Relaxed structures: C2/c SrSiO3(10-1) on P63mc CdS(11-20)

1 cell of SrSiO3(10-1) on 2 of CdS(11-20), with [010] along [1-100]; the film is strained by +3.3% and +0.9% in the plane and −1.0% along its normal. The learned potential PET-MAD placed the film on the substrate, for up to three pairs of terminations. DFT then relaxed up to 6 Å on each side of the interface, with the rest of the substrate held and the rest of the film rigid, and the same atoms of each slab alone.

The strained slab of C2/c SrSiO3(10-1) alone (72 O, 24 Si and 24 Sr atoms), relaxed in r2SCAN+rVV10:
120
Lattice="0 7.1867 0 -13.5215 0 0 0 0 32" pbc="T T F"
O -2.471 0.846 6.521
O -9.236 2.524 6.522
Sr -7.271 1.489 7.481
Sr -0.507 1.884 7.48
Si -3.32 0.275 7.713
Si -10.082 3.098 7.715
O -10.007 4.763 7.901
O -3.246 5.797 7.903
O -4.878 0.616 8.027
O -11.639 2.758 8.032
O -1.167 4.017 8.129
O -7.927 6.541 8.128
Si -2.378 4.761 8.859
Si -9.139 5.798 8.858
Sr -12.469 5.142 8.989
Sr -5.709 5.419 8.985
O -2.479 0.851 9.088
O -9.238 2.522 9.089
O -13.427 0.515 9.597
O -6.666 2.861 9.597
O -3.504 3.987 9.71
O -10.267 6.575 9.704
O -8.319 4.845 9.971
O -1.554 5.715 9.969
Si -1.391 0.171 10.14
Si -8.151 3.203 10.141
Sr -11.211 1.529 10.394
Sr -4.453 1.843 10.394
O -5.238 6.456 11.049
O -11.987 4.121 11.062
O -1.929 0.501 11.599
O -8.688 2.869 11.601
Sr -2.9 5.197 12.136
Sr -9.667 5.361 12.138
Si -12.711 3.777 12.443
Si -5.954 6.779 12.44
O -5.842 1.251 12.634
O -12.587 2.12 12.625
O -10.639 0.374 12.757
O -3.877 3.008 12.769
O -0.706 4.138 12.806
O -7.457 6.369 12.813
Si -11.743 1.102 13.647
Sr -8.366 1.685 13.649
Sr -1.606 1.686 13.648
O -4.973 6.133 13.636
Si -4.987 2.267 13.65
O -11.759 4.424 13.661
O -12.85 0.36 14.529
O -6.091 2.999 14.538
O -9.274 4.189 14.482
O -2.502 6.422 14.485
O -4.146 1.25 14.674
O -10.887 2.12 14.661
Si -10.777 3.78 14.856
Si -4.018 6.779 14.852
Sr -7.051 5.197 15.154
Sr -0.304 5.359 15.157
O -7.943 0.545 15.777
O -1.205 2.865 15.756
O -11.498 4.096 16.244
O -4.755 6.411 16.221
Sr -12.401 1.605 16.843
Sr -5.656 1.77 16.843
Si -8.685 0.183 17.146
Si -1.928 3.185 17.143
O -1.816 4.844 17.336
O -8.561 5.713 17.328
O -10.201 0.545 17.508
O -3.431 2.776 17.516
O -6.612 3.968 17.459
O -13.373 6.601 17.472
O -0.947 2.54 18.338
Si -7.717 4.696 18.35
O -7.733 0.831 18.363
Sr -11.101 5.279 18.351
Sr -4.34 5.278 18.352
Si -0.961 5.861 18.353
O -5.248 0.596 19.184
O -11.998 2.829 19.187
O -8.824 3.954 19.232
O -2.065 6.593 19.241
O -0.12 4.843 19.377
O -6.861 5.713 19.364
Si -6.751 0.187 19.558
Si -13.514 3.186 19.555
Sr -3.025 1.604 19.857
Sr -9.8 1.765 19.86
O -4.007 4.098 20.406
O -10.767 6.454 20.409
O -7.465 0.505 20.947
O -0.713 2.839 20.933
Sr -8.252 5.117 21.608
Sr -1.493 5.439 21.608
Si -4.545 3.762 21.863
Si -11.307 6.789 21.865
O -11.141 1.246 22.03
O -4.377 2.119 22.029
O -2.43 0.394 22.301
O -9.193 2.971 22.293
O -6.029 4.105 22.402
O -12.791 6.447 22.403
O -3.46 4.445 22.92
O -10.222 6.109 22.923
Sr -6.988 1.537 23.005
Sr -0.228 1.83 23.005
Si -3.555 1.171 23.148
Si -10.318 2.197 23.144
O -4.765 0.432 23.877
O -11.527 2.94 23.87
O -1.056 4.206 23.98
O -7.818 6.349 23.98
O -9.445 1.169 24.107
O -2.682 2.202 24.106
Si -2.614 3.868 24.294
Si -9.375 6.69 24.296
Sr -12.172 5.07 24.516
Sr -5.412 5.485 24.513
O -3.454 4.45 25.484
O -10.216 6.113 25.488
